Relaxed surfaces of Cd3MgS4 (Pmn21)

Miller indices refer to the conventional cell with roughly a = 8.2 Å, b = 7.1 Å, c = 6.6 Å. A slab's termination, or an adsorbate's site, needn't be the most stable one. Unless it was free, the lattice is the bulk crystal's, which may come from another functional.

A (010) slab (12 Cd, 4 Mg and 16 S atoms), relaxed in r2SCAN+rVV10:
32
Lattice="6.6265 0 0 0 8.1454 0 0 0 26.1232" pbc="T T F"
S 0.705 1.982 6.882
S 0.705 6.164 6.882
Cd 2.968 2.032 7.68
Cd 2.968 6.114 7.68
Mg 0.064 0 8.108
Cd 0.083 4.073 8.102
S 4.243 0 8.351
S 4.162 4.073 8.46
S 0.861 0 10.475
S 0.963 4.073 10.56
Cd 3.387 0 10.772
Mg 3.388 4.073 10.786
Cd 0.097 2.036 11.766
Cd 0.097 6.109 11.766
S 4.185 2.088 11.934
S 4.185 6.057 11.934
S 0.872 1.985 14.189
S 0.872 6.161 14.189
Cd 3.41 2.036 14.357
Cd 3.41 6.109 14.357
Mg 0.074 0 15.337
Cd 0.074 4.073 15.351
S 4.276 0 15.563
S 4.174 4.073 15.649
S 0.849 0 17.663
S 0.93 4.073 17.772
Cd 3.396 0 18.021
Mg 3.377 4.073 18.015
Cd 6.281 2.041 18.443
Cd 6.281 6.105 18.443
S 4.018 2.091 19.241
S 4.018 6.054 19.241

A (010) slab (12 Cd, 4 Mg and 16 S atoms), relaxed in r2SCAN+rVV10:
32
Lattice="6.6265 0 0 0 8.1454 0 0 0 26.2871" pbc="T T F"
S 0.708 0 6.889
S 0.822 4.073 6.941
Cd 2.971 0 7.715
Mg 3.037 4.073 7.657
Cd 0.096 2.046 8.198
Cd 0.096 6.099 8.198
S 4.147 2.084 8.407
S 4.147 6.061 8.407
S 0.835 1.986 10.683
S 0.835 6.159 10.683
Cd 3.364 2.043 10.849
Cd 3.364 6.102 10.849
Mg 0.084 0 11.871
Cd 0.088 4.073 11.894
S 4.276 0 12.004
S 4.179 4.073 12.1
S 0.866 0 14.187
S 0.963 4.073 14.283
Cd 3.401 0 14.393
Mg 3.397 4.073 14.416
Cd 0.051 2.029 15.438
Cd 0.051 6.116 15.438
S 4.149 2.087 15.604
S 4.149 6.059 15.604
S 0.833 1.989 17.88
S 0.833 6.157 17.88
Cd 3.409 2.027 18.089
Cd 3.409 6.119 18.089
Mg 6.35 0 18.63
Cd 6.284 4.073 18.573
S 4.135 0 19.346
S 4.021 4.073 19.398

A (110) slab (12 Cd, 4 Mg and 16 S atoms), relaxed in r2SCAN+rVV10:
32
Lattice="6.6265 0 0 0 10.7748 0 0 0 24.1298" pbc="T T F"
S 4.081 0.158 6.978
S 0.774 8.225 7.537
Cd 6.36 10.432 7.659
Cd 3.082 8.912 7.912
S 4.073 3.906 8.241
Mg 3.414 1.652 8.769
S 0.956 1.477 8.933
Cd 6.373 3.644 8.921
Mg 0.087 7.626 9.774
S 4.267 7.686 9.762
Cd 3.418 5.313 10.182
S 0.869 5.375 10.302
S 4.183 0.841 11.008
Cd 0.103 0.734 11.243
Cd 3.409 9.244 11.548
S 0.862 9.126 11.572
Cd 0.095 4.61 12.582
S 4.175 4.728 12.558
Cd 3.416 2.345 12.887
S 0.869 2.238 13.122
S 4.182 8.479 13.828
Cd 0.105 8.541 13.948
S 0.954 6.167 14.368
Mg 3.4 6.228 14.356
S 4.269 1.602 15.197
Cd 3.06 10.209 15.209
Mg 0.101 1.427 15.361
S 0.76 9.947 15.889
Cd 6.395 4.942 16.218
Cd 3.047 3.421 16.471
S 4.087 5.628 16.593
S 0.767 2.921 17.152

A (120) slab (24 Cd, 8 Mg and 32 S atoms), relaxed in r2SCAN+rVV10:
64
Lattice="6.6265 0 0 0 17.7522 0 0 0 28.396" pbc="T T F"
S 0.736 17.095 6.988
S 4.05 2.082 7.312
Cd 3.015 17.649 7.621
Cd 6.334 1.402 7.784
S 0.738 13.446 8.542
Mg 0.08 15.73 8.883
S 4.251 15.932 9.012
Cd 3.01 13.793 9.248
S 0.936 2.795 9.508
Mg 3.398 2.983 9.464
S 4.055 5.291 9.645
Cd 6.37 4.867 10.187
S 0.745 9.64 10.205
Cd 0.117 12.044 10.515
S 4.184 12.207 10.771
Cd 3.038 9.996 10.85
S 0.871 16.736 11.036
Cd 3.416 16.896 11.241
S 4.174 1.549 11.368
Cd 0.095 1.352 11.453
Cd 3.395 6.006 11.931
S 0.85 6.137 12.007
Mg 0.07 8.462 12.187
S 4.261 8.39 12.284
S 0.969 13.016 12.781
Mg 3.404 13.12 12.91
Cd 0.11 15.372 13.033
S 4.189 15.415 13.141
S 0.872 2.297 13.659
Cd 3.426 2.358 13.66
Cd 0.073 4.709 13.931
S 4.162 4.749 14.014
S 0.849 9.266 14.382
Cd 3.387 9.306 14.465
Cd 0.112 11.656 14.735
S 4.185 11.718 14.737
S 0.876 16.352 15.255
Cd 3.424 16.395 15.363
Mg 0.09 0.895 15.486
S 4.282 0.998 15.615
S 0.948 5.624 16.112
Mg 3.383 5.552 16.209
S 4.163 7.878 16.389
Cd 0.082 8.009 16.465
Cd 3.408 12.662 16.943
S 0.861 12.466 17.028
Cd 0.103 14.871 17.155
S 4.184 15.031 17.36
Cd 6.351 4.019 17.546
S 0.871 1.807 17.625
Cd 3.43 1.971 17.881
S 4.058 4.374 18.191
Cd 3.056 9.148 18.209
S 0.742 8.724 18.751
Mg 0.085 11.031 18.931
S 4.249 11.219 18.888
Cd 6.323 0.222 19.148
S 0.938 15.835 19.384
Mg 3.393 16.037 19.513
S 4.051 0.569 19.854
Cd 3.021 12.612 20.612
Cd 6.328 14.117 20.775
S 0.736 11.933 21.084
S 4.05 14.672 21.408

A (100) slab (12 Cd, 4 Mg and 16 S atoms), relaxed in r2SCAN+rVV10 with the first 16 atoms held:
32
Lattice="6.6265 0 0 0 7.0532 0 0 0 28.6872" pbc="T T F"
Cd 0.001 2.368 11.263
S 4.107 2.427 11.263
S 0.899 4.719 11.263
Mg 3.317 4.71 11.263
S 4.102 5.849 13.246
Cd 3.309 1.182 13.295
Cd 6.622 5.872 13.303
S 0.789 1.204 13.352
Mg 0.004 2.344 15.335
S 4.212 2.334 15.335
S 0.794 4.626 15.335
Cd 3.314 4.685 15.335
S 0.789 1.204 17.319
Cd 3.309 1.182 17.376
S 4.102 5.849 17.424
Cd 6.622 5.872 17.368
S 4.148 2.191 6.96
S 0.734 4.766 6.972
Mg 6.399 2.665 7.498
Cd 3.067 4.31 7.545
S 0.809 1.235 9.141
Cd 3.379 1.189 9.129
Cd 0.054 5.857 9.124
S 4.122 5.819 9.255
S 4.115 2.388 19.449
Cd 0.045 2.369 19.486
Mg 3.353 4.705 19.489
S 0.903 4.761 19.452
Cd 3.036 0.827 21.095
Cd 6.36 6.26 21.091
S 4.038 5.705 21.58
S 0.725 1.365 21.687

A (120) slab (24 Cd, 8 Mg and 32 S atoms), relaxed in r2SCAN+rVV10:
64
Lattice="6.6265 0 0 0 17.7522 0 0 0 26.7723" pbc="T T F"
S 0.848 2.69 6.89
S 4.072 5.227 7.247
Mg 3.08 3.098 7.51
Cd 6.405 4.703 7.756
S 0.759 9.662 7.784
S 4.079 12.384 8.128
Cd 3.061 10.174 8.406
S 0.77 16.646 8.443
Cd 6.384 11.738 8.616
Cd 0.119 1.274 8.838
S 4.166 1.483 8.95
Cd 3.046 17.02 9.189
Cd 3.388 6.106 9.484
S 0.834 6.072 9.574
Mg 0.065 8.383 9.71
S 4.246 8.464 9.824
Mg 3.374 13.137 10.309
S 0.929 13.075 10.396
Cd 0.072 15.475 10.523
S 4.159 15.412 10.715
S 0.839 2.233 11.149
Cd 3.378 2.393 11.22
Cd 0.076 4.625 11.516
S 4.161 4.764 11.54
S 0.847 9.309 11.863
Cd 3.386 9.334 12.053
S 4.156 11.754 12.197
Cd 0.073 11.685 12.337
S 0.846 16.378 12.79
Cd 3.378 16.345 12.949
Mg 0.089 0.923 13.072
S 4.274 0.961 13.092
S 0.961 5.579 13.68
Mg 3.402 5.617 13.7
Cd 0.065 7.947 13.823
S 4.159 7.914 13.982
Cd 3.386 12.607 14.435
S 0.843 12.538 14.575
Cd 0.073 14.958 14.72
S 4.16 14.983 14.909
S 0.848 1.775 15.232
Cd 3.39 1.915 15.256
Cd 0.065 4.147 15.552
S 4.152 4.307 15.623
S 0.846 8.88 16.057
Cd 3.386 8.817 16.249
S 4.243 11.217 16.377
Mg 0.061 11.155 16.463
S 0.933 15.828 16.949
Mg 3.378 15.909 17.062
S 4.147 0.468 17.199
Cd 0.075 0.434 17.288
Cd 6.359 7.272 17.583
S 0.853 5.057 17.822
Cd 3.433 5.266 17.935
Cd 3.071 12.554 18.156
S 4.083 7.646 18.329
Cd 6.375 14.118 18.366
S 0.766 11.908 18.644
Cd 3.092 1.837 19.017
S 4.072 14.63 18.988
Mg 6.393 3.441 19.262
S 0.759 1.313 19.525
S 4.161 3.85 19.882

A (110) slab (12 Cd, 4 Mg and 16 S atoms), relaxed in r2SCAN+rVV10:
32
Lattice="6.6265 0 0 0 10.7748 0 0 0 24.1806" pbc="T T F"
S 4.182 7.775 6.912
S 0.769 5.243 7.487
Mg 6.401 7.388 7.6
Cd 3.101 5.834 7.923
S 4.078 0.902 8.194
Cd 3.441 9.324 8.754
Cd 6.362 0.563 8.924
S 0.862 9.117 8.907
Cd 0.088 4.591 9.805
S 4.161 4.667 9.876
Cd 3.408 2.244 10.181
S 0.864 2.232 10.369
S 4.161 8.444 11.103
Cd 0.086 8.431 11.272
Mg 3.399 6.169 11.618
S 0.956 6.104 11.685
S 4.27 1.592 12.496
Mg 0.086 1.527 12.563
Cd 3.399 10.039 12.908
S 0.847 10.026 13.078
S 4.177 5.464 13.812
Cd 0.095 5.452 14
S 0.848 3.029 14.305
Cd 3.401 3.105 14.376
Cd 3.049 7.133 15.257
S 4.175 9.353 15.274
Cd 0.127 9.146 15.426
S 0.765 6.794 15.987
Cd 6.414 1.862 16.257
Mg 3.088 0.308 16.581
S 4.082 2.453 16.694
S 0.869 10.696 17.269

A (100) slab (12 Cd, 4 Mg and 16 S atoms), relaxed in r2SCAN+rVV10:
32
Lattice="6.6265 0 0 0 7.0532 0 0 0 30.6629" pbc="T T F"
S 4.018 5.554 6.764
Cd 4.122 0.544 7.751
Mg 3.191 4.711 8.817
S 0.779 4.897 8.885
S 4.094 2.41 9.24
Cd 6.556 2.813 9.696
S 4.037 5.767 10.98
Cd 6.597 5.855 11.034
Cd 3.305 1.099 11.305
S 0.761 1.196 11.37
Cd 3.27 4.689 13.132
S 0.73 4.659 13.18
S 4.171 2.32 13.324
Mg 6.608 2.352 13.384
S 4.057 5.827 15.272
Cd 6.594 5.875 15.255
S 0.743 1.226 15.391
Cd 3.281 1.178 15.408
S 0.858 4.733 17.339
Mg 3.295 4.701 17.278
S 4.043 2.394 17.483
Cd 6.583 2.364 17.531
S 4.075 5.857 19.293
Cd 6.618 5.955 19.358
Cd 3.284 1.198 19.629
S 0.724 1.287 19.683
Cd 3.243 4.24 20.967
S 0.781 4.643 21.423
S 4.092 2.156 21.778
Mg 6.504 2.342 21.846
Cd 0.809 6.509 22.912
S 0.705 1.499 23.899

A (010) slab (18 Cd, 6 Mg and 24 S atoms), relaxed in r2SCAN+rVV10 with the first 16 atoms held:
48
Lattice="6.6265 0 0 0 8.1454 0 0 0 33.1764" pbc="T T F"
Cd 3.309 2.04 14.243
Cd 3.309 6.105 14.243
S 0.789 1.984 14.265
S 0.789 6.162 14.265
Mg 0.004 0 15.405
S 4.212 0 15.396
Cd 0.001 4.073 15.43
S 4.107 4.073 15.489
S 0.794 0 17.688
Cd 3.314 0 17.747
S 0.899 4.073 17.78
Mg 3.317 4.073 17.771
Cd 6.622 2.032 18.933
S 4.102 2.089 18.911
S 4.102 6.056 18.911
Cd 6.622 6.113 18.933
S 0.618 1.983 6.9
S 0.618 6.162 6.9
Cd 2.899 2.033 7.633
Cd 2.899 6.113 7.633
Mg 6.623 0 8.134
Cd 0.021 4.073 8.141
S 4.171 0 8.293
S 4.089 4.073 8.405
S 0.783 0 10.507
S 0.889 4.073 10.6
Cd 3.315 0 10.707
Mg 3.32 4.073 10.728
Cd 0.048 2.033 11.829
Cd 0.048 6.112 11.829
S 4.126 2.086 11.856
S 4.126 6.059 11.856
S 0.813 1.986 21.321
Cd 3.361 2.04 21.348
Cd 3.361 6.106 21.348
S 0.813 6.159 21.321
Mg 0.007 0 22.449
Cd 0.001 4.073 22.469
S 4.203 0 22.577
S 4.096 4.073 22.67
S 0.775 0 24.771
S 0.858 4.073 24.883
Cd 3.335 0 25.036
Mg 3.31 4.073 25.043
Cd 6.212 2.04 25.543
Cd 6.212 6.105 25.543
S 3.931 2.089 26.277
S 3.931 6.056 26.277
